Relaxed surfaces of Al2Si2O7 (C2/m)

Miller indices refer to the conventional cell with roughly a = 6.0 Å, b = 7.9 Å, c = 4.6 Å, beta = 104.2°. A slab's termination, or an adsorbate's site, needn't be the most stable one. Unless it was free, the lattice is the bulk crystal's, which may come from another functional.

A (110) slab (6 Al, 21 O and 6 Si atoms), relaxed in r2SCAN:
33
Lattice="4.6305 0 0 0.7314 4.9354 0 0 0 27.2189" pbc="T T F"
O 2.076 1.809 6.881
O 4.651 4.384 7.104
Al 0.786 2.83 7.625
Si 3.069 0.748 7.661
O 4.155 1.738 8.478
O 2.064 0.134 8.756
O 1.348 3.023 9.321
Si 2.262 4.211 9.97
Al 4.657 2.027 10.373
O 3.581 3.591 10.734
O 0.632 0.32 10.844
O 3.286 1.229 11.687
O 1.083 2.927 11.719
Al 4.644 4.424 12.127
Si 2.367 2.297 12.515
O 3.305 3.379 13.29
O 1.584 1.488 13.609
O 5.224 4.533 13.929
Si 0.801 0.679 14.704
Al 3.886 3.487 15.092
O 2.084 0.049 15.5
O 4.512 1.747 15.532
O 2.536 2.655 16.375
O 4.949 4.32 16.485
Al 3.141 0.949 16.846
Si 1.637 3.701 17.249
O 2.551 4.888 17.898
O 1.103 2.841 18.463
O 3.643 1.238 18.741
Al 2.381 0.146 19.594
Si 4.729 2.227 19.558
O 3.878 3.527 20.114
O 1.092 1.167 20.338
